Relaxed structures: P42/mnm V8N(100) on Pnnm CuSe2(101)

3 cells of V8N(100) on 2 of CuSe2(101), with [010] along [1-1-1]; the film is strained by +1.5% and −0.8% in the plane and −0.4% along its normal. The learned potential PET-MAD placed the film on the substrate, for up to three pairs of terminations. DFT then relaxed up to 6 Å on each side of the interface, with the rest of the substrate held and the rest of the film rigid, and the same atoms of each slab alone.

The interface (16 Cu, 9 N, 32 Se and 72 V atoms), relaxed in r2SCAN+rVV10:
129
Lattice="6.1953 6.2471 0 -6.1953 6.2471 0 0 0 38.4" pbc="T T F"
Se 0.744 2.771 7.596
Se -3.842 5.895 7.6
Se 2.354 5.896 7.6
Se 0.744 9.018 7.596
Cu 0.123 0.475 8.368
Cu -3.223 3.602 8.373
Cu 2.972 3.603 8.373
Cu 0.123 6.722 8.368
Se -0.745 4.31 8.6
Se -2.352 7.436 8.603
Se 3.843 7.436 8.603
Se -0.745 10.557 8.6
Se 2.347 3.689 10.738
Se -5.447 6.812 10.736
Se 0.748 6.812 10.736
Se 2.347 9.936 10.738
Cu -0.048 4.447 11.133
Cu -3.052 7.575 11.14
Cu 3.143 7.575 11.14
Cu -0.048 10.694 11.133
Se -0.728 2.075 11.756
Se -2.369 5.199 11.755
Se 3.826 5.199 11.755
Se -0.728 8.322 11.756
Se 2.274 7.592 13.809
Se 0.795 10.786 13.853
Cu -0.234 2.202 14.116
Se 0.658 4.571 14.101
Cu 3.111 5.249 14.105
Se -3.776 7.669 14.059
Cu -0.011 8.342 14.149
Cu -3.006 5.29 14.172
Se -2.495 2.962 14.842
Se 5.44 6.101 14.785
Se -2.173 9.322 14.872
Se -0.827 6.092 15.236
Cu 1.804 3.455 15.789
Cu -5.116 7.182 15.875
Cu 2.998 9.139 17.067
Cu -0.402 5.96 17.678
Se 3.909 5.994 17.79
Se 1.426 7.648 17.837
Se -0.263 10.142 17.787
Se -1.043 2.954 18.043
Se -3.284 5.073 17.995
Se 1.748 4.005 18.07
Se -2.165 7.908 18.102
Se -5.31 7.09 18.172
V 3.436 7.635 19.435
V 1.406 9.66 19.417
V -0.653 11.791 19.469
V -3.847 8.578 19.827
V -2.321 3.867 19.855
V 0.21 4.413 19.873
V 2.925 4.985 19.936
V -1.795 6.409 19.918
V -0.252 1.824 20
V -4.33 5.937 19.988
V 0.723 6.948 20.034
V -1.239 9.167 19.951
N 0.491 8.78 20.847
N 2.548 6.714 20.853
N -1.549 10.902 20.898
V -1.36 2.784 21.921
V -3.406 4.84 21.921
V 4.302 6.399 21.866
V -5.465 6.948 21.942
V 2.219 8.448 21.861
V 0.19 10.544 21.864
V 1.207 3.272 21.959
V -0.881 5.329 21.998
V -2.924 7.435 21.973
V 1.583 5.735 22.238
V -0.481 7.816 22.244
V -2.538 9.913 22.245
V -0.474 1.579 23.868
V -2.541 3.665 23.86
V -4.612 5.751 23.868
V 3.268 7.44 24.104
V 1.201 9.519 24.102
V -0.862 11.604 24.107
V 0.16 4.29 24.215
V 2.816 4.89 24.206
V -1.907 6.375 24.22
V 0.751 6.971 24.214
V -3.966 8.461 24.203
V -1.315 9.055 24.207
N 0.496 2.556 25.204
N -1.569 4.638 25.204
N -3.634 6.721 25.204
V -1.241 2.898 26.184
V -3.306 4.981 26.184
V 4.386 6.486 26.19
V -5.371 7.063 26.184
V 2.321 8.568 26.19
V 0.256 10.65 26.19
V 1.859 6.005 26.316
V -0.206 8.087 26.316
V -2.271 10.17 26.316
V 1.475 3.536 26.53
V -0.59 5.618 26.53
V -2.655 7.7 26.53
V 3.488 7.656 28.187
V 1.423 9.738 28.187
V -0.642 11.82 28.187
V -0.203 1.849 28.381
V -2.268 3.931 28.381
V -4.334 6.014 28.381
V 0.281 4.421 28.475
V -1.784 6.504 28.475
V -3.849 8.586 28.475
V 2.878 4.969 28.576
V 0.813 7.051 28.576
V -1.252 9.134 28.576
N 2.52 6.685 29.666
N 0.455 8.768 29.666
N -1.61 10.85 29.666
V 4.428 6.517 30.229
V 2.363 8.599 30.229
V 0.298 10.682 30.229
V -1.273 2.849 30.385
V -3.338 4.931 30.385
V -5.403 7.014 30.385
V 1.229 3.299 30.483
V -0.836 5.381 30.483
V -2.901 7.464 30.483
V 1.482 5.643 30.872
V -0.583 7.725 30.872
V -2.648 9.808 30.872

The strained slab of P42/mnm V8N(100) alone (9 N and 72 V atoms), relaxed in r2SCAN+rVV10:
81
Lattice="6.1953 6.2471 0 -6.1953 6.2471 0 0 0 25.6" pbc="T T F"
V 5.59 5.644 7.088
V 3.525 7.726 7.088
V 1.46 9.809 7.088
V -0.301 1.797 7.538
V 2.196 2.25 7.549
V -2.366 3.88 7.538
V 0.131 4.332 7.549
V -4.431 5.962 7.538
V -1.934 6.414 7.549
V 2.702 4.844 7.715
V 0.637 6.927 7.715
V -1.428 9.009 7.715
N 4.596 4.661 8.359
N 2.531 6.743 8.359
N 0.466 8.825 8.359
V 4.254 6.391 9.427
V 2.189 8.473 9.427
V 0.124 10.555 9.427
V 0.665 0.69 9.521
V -1.4 2.772 9.521
V -3.465 4.854 9.521
V 1.136 3.251 9.602
V -0.929 5.334 9.602
V -2.994 7.416 9.602
V 3.639 3.698 9.815
V 1.574 5.78 9.815
V -0.491 7.863 9.815
V -0.522 1.581 11.456
V -2.588 3.663 11.456
V -4.653 5.746 11.456
V 5.276 5.347 11.681
V 3.211 7.429 11.681
V 1.146 9.512 11.681
V 2.181 2.206 11.82
V 0.116 4.289 11.82
V 2.762 4.883 11.796
V -1.949 6.371 11.82
V 0.696 6.965 11.796
V -1.369 9.047 11.796
N 0.446 2.547 12.805
N -1.619 4.63 12.805
N -3.684 6.712 12.805
V 0.774 0.807 13.785
V -1.291 2.89 13.785
V -3.356 4.972 13.785
V 4.336 6.477 13.79
V 2.271 8.559 13.79
V 0.206 10.642 13.79
V 3.874 3.914 13.916
V 1.809 5.996 13.916
V -0.256 8.079 13.916
V 1.425 3.527 14.131
V -0.64 5.609 14.131
V -2.705 7.691 14.131
V 5.503 5.564 15.787
V 3.438 7.647 15.787
V 1.373 9.729 15.787
V -0.253 1.84 15.981
V -2.318 3.923 15.981
V -4.384 6.005 15.981
V 2.296 2.33 16.076
V 0.231 4.412 16.076
V -1.834 6.495 16.076
V 2.828 4.96 16.177
V 0.763 7.043 16.177
V -1.302 9.125 16.177
N 4.535 4.594 17.266
N 2.47 6.676 17.266
N 0.405 8.759 17.266
V 4.378 6.508 17.83
V 2.313 8.59 17.83
V 0.248 10.673 17.83
V 0.742 0.758 17.986
V -1.323 2.84 17.986
V -3.388 4.923 17.986
V 1.179 3.29 18.083
V -0.886 5.373 18.083
V -2.951 7.455 18.083
V 3.497 3.552 18.473
V 1.432 5.634 18.473
V -0.633 7.717 18.473

The interface (16 Cu, 9 N, 32 Se and 72 V atoms), relaxed in r2SCAN+rVV10:
129
Lattice="6.1953 6.2471 0 -6.1953 6.2471 0 0 0 38.4" pbc="T T F"
Se 0.744 2.771 7.176
Se -3.842 5.895 7.179
Se 2.354 5.896 7.179
Se 0.744 9.018 7.176
Cu 0.123 0.475 7.948
Cu 0.123 6.722 7.948
Cu -3.223 3.602 7.953
Cu 2.972 3.603 7.953
Se -0.745 4.31 8.18
Se -2.352 7.436 8.183
Se 3.843 7.436 8.183
Se -0.745 10.557 8.18
Se 2.347 3.689 10.317
Se -5.447 6.812 10.315
Se 0.748 6.812 10.315
Se 2.347 9.936 10.317
Cu -0.048 4.447 10.713
Cu -3.052 7.575 10.72
Cu 3.143 7.575 10.72
Cu -0.048 10.694 10.713
Se -0.728 2.075 11.335
Se -2.369 5.199 11.335
Se 3.826 5.199 11.335
Se -0.728 8.322 11.335
Se 0.696 4.542 13.233
Se 2.399 7.715 13.246
Se 0.865 10.824 13.396
Se -3.792 7.729 13.522
Cu 0.008 2.195 13.727
Cu -2.992 5.296 13.725
Cu 0.065 8.475 13.655
Cu 3.045 5.315 13.811
Se -0.673 6.205 14.254
Se 5.544 6.148 14.374
Se -2.19 9.27 14.385
Se -2.333 2.809 14.56
Se 2.458 5.434 16.23
Cu 0.271 6.445 16.505
Cu 3.352 7.658 16.467
Cu 0.056 12.18 16.573
Cu -2.27 9.747 16.819
Se -3.837 7.001 17.023
Se 1.304 10.034 17.005
Se 0.183 2.664 17.06
Se -1.699 4.855 17.051
Se -0.699 8.188 17.864
V -3.147 3.673 18.637
V -0.979 1.452 18.787
Se 5.008 5.223 18.82
V -4.907 5.503 18.774
V 1.678 2.113 18.938
V -0.36 4.163 18.941
V -2.397 6.32 18.862
Se 2.735 7.501 18.867
N 1.433 3.898 19.774
N -0.63 5.934 19.82
N -2.781 8.054 19.848
V -2.101 2.438 20.843
V 3.621 6.092 20.76
V -1.12 7.581 20.773
V 1.516 8.292 20.811
V -0.426 10.248 20.802
V -0.028 0.339 20.854
V 2.974 3.385 20.866
V -4.143 4.514 20.908
V 0.935 5.459 20.855
V 0.334 2.803 21.105
V -1.708 4.902 21.121
V -3.79 6.968 21.14
V 4.513 4.916 22.725
V 2.433 7.023 22.716
V 0.371 9.091 22.764
V 2.037 4.519 23.023
V -0.027 6.598 23.026
V -2.101 8.679 23.029
V -1.081 1.364 23.08
V 1.565 1.958 23.084
V -3.13 3.46 23.082
V -0.492 4.039 23.074
V -5.199 5.545 23.09
V -2.557 6.115 23.087
N 5.463 5.888 24.078
N 3.398 7.97 24.076
N 1.345 10.063 24.088
V 3.156 3.567 25.056
V 1.091 5.649 25.056
V 3.724 6.227 25.051
V -0.974 7.732 25.056
V 1.659 8.309 25.051
V -0.406 10.392 25.051
V 0.617 3.069 25.168
V -1.448 5.152 25.168
V -3.513 7.234 25.168
V 0.234 0.599 25.432
V -1.832 2.681 25.432
V -3.897 4.763 25.432
V 2.28 4.756 27.02
V 0.215 6.838 27.02
V -1.85 8.921 27.02
V 4.775 5.186 27.247
V 2.71 7.269 27.247
V 0.645 9.351 27.247
V -0.937 1.512 27.427
V 1.645 2.047 27.412
V -3.002 3.595 27.427
V -0.42 4.129 27.412
V -5.067 5.677 27.427
V -2.486 6.212 27.412
N 1.296 3.767 28.378
N -0.769 5.85 28.378
N -2.834 7.932 28.378
V 3.148 3.549 29.281
V 1.083 5.631 29.281
V 3.658 6.141 29.284
V -0.982 7.713 29.281
V 1.593 8.224 29.284
V -0.472 10.306 29.284
V 0.044 0.43 29.475
V -2.021 2.512 29.475
V -4.086 4.595 29.475
V 0.437 2.911 29.831
V -1.629 4.993 29.831
V -3.694 7.076 29.831
V 4.624 5.04 31.186
V 2.559 7.123 31.186
V 0.494 9.205 31.186
V 2.214 4.684 31.27
V 0.149 6.766 31.27
V -1.916 8.848 31.27

The strained slab of P42/mnm V8N(100) alone (9 N and 72 V atoms), relaxed in r2SCAN+rVV10:
81
Lattice="6.1953 6.2471 0 -6.1953 6.2471 0 0 0 25.6" pbc="T T F"
V -0.955 1.44 6.725
V 1.588 1.9 6.739
V -3.02 3.523 6.725
V -0.477 3.983 6.739
V -5.085 5.605 6.725
V -2.542 6.065 6.739
N 1.449 3.835 7.282
N -0.616 5.917 7.282
N -2.681 8 7.282
V 3.073 3.384 8.361
V 1.008 5.466 8.361
V 3.67 6.074 8.361
V -1.058 7.548 8.361
V 1.605 8.157 8.361
V -0.46 10.239 8.361
V 0.03 0.331 8.591
V -2.035 2.413 8.591
V -4.1 4.495 8.591
V 0.448 2.827 8.764
V -1.617 4.909 8.764
V -3.682 6.991 8.764
V 4.561 4.902 10.313
V 2.496 6.985 10.313
V 0.431 9.067 10.313
V 2.107 4.506 10.595
V 0.042 6.589 10.595
V -2.023 8.671 10.595
V 1.652 1.951 10.74
V -0.413 4.034 10.74
V -2.478 6.116 10.74
V -1 1.36 10.768
V -3.065 3.442 10.768
V -5.13 5.525 10.768
N 5.509 5.851 11.699
N 3.444 7.934 11.699
N 1.379 10.016 11.699
V 3.207 3.537 12.678
V 1.142 5.619 12.678
V 3.774 6.196 12.673
V -0.924 7.701 12.678
V 1.709 8.279 12.673
V -0.356 10.361 12.673
V 0.667 3.039 12.79
V -1.398 5.121 12.79
V -3.463 7.204 12.79
V 0.284 0.568 13.054
V -1.781 2.65 13.054
V -3.846 4.733 13.054
V 2.33 4.726 14.642
V 0.265 6.808 14.642
V -1.8 8.89 14.642
V 4.825 5.156 14.869
V 2.76 7.238 14.869
V 0.695 9.321 14.869
V -0.886 1.482 15.049
V 1.695 2.017 15.034
V -2.952 3.564 15.049
V -0.37 4.099 15.034
V -5.017 5.647 15.049
V -2.435 6.181 15.034
N 1.346 3.737 16
N -0.719 5.819 16
N -2.784 7.902 16
V 3.199 3.518 16.903
V 1.133 5.601 16.903
V 3.708 6.111 16.906
V -0.932 7.683 16.903
V 1.643 8.193 16.906
V -0.422 10.276 16.906
V 0.094 0.399 17.097
V -1.971 2.482 17.097
V -4.036 4.564 17.097
V 0.487 2.881 17.454
V -1.578 4.963 17.454
V -3.643 7.045 17.454
V 4.675 5.01 18.808
V 2.609 7.092 18.808
V 0.544 9.175 18.808
V 2.264 4.653 18.892
V 0.199 6.736 18.892
V -1.866 8.818 18.892
